Relaxed structures from a DFT study of a free-standing (001) film of 6 cation layers cut from polar orthorhombic (Pca21) Hf0.5Zr0.5O2; polar axis c, Hf and Zr in alternate planes, at +1.5% biaxial strain, with 1 × (OH⁻ added on the positive face and H⁺ added on the negative face) per 27 Å² cell

They can include metastable forms, forms that only their symmetry keeps from distorting, and reference structures, such as a clean host or a free molecule. Many lattices were held, and may come from another functional. Learned potentials proposed many of the starting structures, and made any amorphous part.

A film (2 H, 6 Hf, 25 O and 6 Zr atoms), relaxed in r2SCAN+rVV10:
39
Lattice="5.1137 0 0 -0.0016 5.3276 0 0 0 29.7" pbc="T T F"
H 3.655 4.827 6.998
O 2.932 4.17 7.092
O 4.855 0.734 7.716
O 0.649 3.228 8.189
Zr 3.962 2.517 8.352
Hf 1.356 5.062 8.366
O 2.457 1.255 9.287
O 2.895 3.954 9.594
O 4.693 2.024 10.291
O 0.505 4.773 10.288
Zr 1.407 2.863 10.71
Hf 3.764 0.18 10.787
O 2.359 1.4 11.917
O 2.781 4.09 12.035
O 0.433 3.33 12.64
O 4.716 0.664 12.662
Zr 3.775 2.497 13.225
Hf 1.36 5.143 13.242
O 2.36 1.236 14.453
O 2.764 3.921 14.511
O 4.722 1.984 15.12
O 0.371 4.651 15.093
Hf 3.731 0.181 15.727
Zr 1.377 2.834 15.715
O 2.395 1.443 16.958
O 2.759 4.123 17.021
O 4.761 0.694 17.58
O 0.407 3.354 17.596
Zr 3.79 2.506 18.204
Hf 1.305 5.119 18.281
O 2.397 1.239 19.395
O 2.787 3.901 19.514
O 0.347 4.628 20.144
O 4.827 1.924 20.159
Hf 3.634 0.213 20.671
Zr 1.539 2.727 20.749
O 2.525 1.475 21.88
O 2.696 4.205 22.027
H 2.299 4.766 22.702

A film (2 H, 6 Hf, 25 O and 6 Zr atoms), relaxed in r2SCAN+rVV10:
39
Lattice="5.1137 0 0 -0.0016 5.3276 0 0 0 29.6" pbc="T T F"
H 3.63 4.809 6.98
O 2.907 4.151 7.077
O 4.832 0.72 7.707
O 0.628 3.212 8.191
Zr 3.938 2.504 8.34
Hf 1.334 5.048 8.355
O 2.434 1.243 9.275
O 2.874 3.942 9.578
O 4.665 2.011 10.283
O 0.485 4.763 10.278
Zr 1.383 2.85 10.696
Hf 3.741 0.166 10.776
O 2.331 1.384 11.909
O 2.754 4.075 12.014
O 0.405 3.319 12.62
O 4.686 0.645 12.655
Zr 3.753 2.485 13.213
Hf 1.338 5.128 13.226
O 2.328 1.222 14.457
O 2.732 3.905 14.479
O 4.696 1.973 15.106
O 0.344 4.63 15.078
Hf 3.709 0.161 15.702
Zr 1.356 2.824 15.713
O 2.349 1.411 16.995
O 2.715 4.114 16.958
O 4.723 0.669 17.553
O 0.371 3.348 17.594
Hf 1.323 5.151 18.197
Zr 3.811 2.44 18.26
O 2.703 3.918 19.39
O 2.296 1.203 19.493
O 0.252 4.58 20.115
O 4.727 1.919 20.153
Hf 3.558 0.069 20.704
Zr 1.474 2.88 20.688
O 2.577 4.121 21.868
O 2.518 1.501 22.006
H 2.953 2.104 22.62

A film (2 H, 6 Hf, 25 O and 6 Zr atoms), relaxed in r2SCAN+rVV10:
39
Lattice="5.1137 0 0 -0.0016 5.3276 0 0 0 29.6" pbc="T T F"
H 3.633 4.818 6.992
O 2.91 4.16 7.087
O 4.835 0.728 7.717
O 0.63 3.222 8.197
Zr 3.941 2.511 8.351
Hf 1.337 5.057 8.364
O 2.436 1.252 9.285
O 2.876 3.951 9.589
O 4.669 2.019 10.291
O 0.486 4.771 10.287
Zr 1.386 2.859 10.705
Hf 3.744 0.175 10.786
O 2.334 1.394 11.917
O 2.757 4.084 12.025
O 0.408 3.329 12.632
O 4.69 0.657 12.664
Zr 3.754 2.494 13.224
Hf 1.341 5.139 13.235
O 2.333 1.234 14.462
O 2.736 3.918 14.491
O 4.698 1.984 15.117
O 0.348 4.646 15.09
Hf 3.711 0.175 15.714
Zr 1.357 2.837 15.72
O 2.353 1.425 16.992
O 2.724 4.123 16.974
O 4.723 0.688 17.574
O 0.374 3.365 17.598
Hf 1.323 5.162 18.213
Zr 3.801 2.469 18.259
O 2.712 3.936 19.41
O 2.31 1.243 19.477
O 0.265 4.592 20.118
O 4.713 1.943 20.196
Hf 3.565 0.113 20.678
Zr 1.486 2.916 20.743
O 2.544 4.199 21.878
O 2.444 1.459 22.034
H 2.031 0.803 22.608
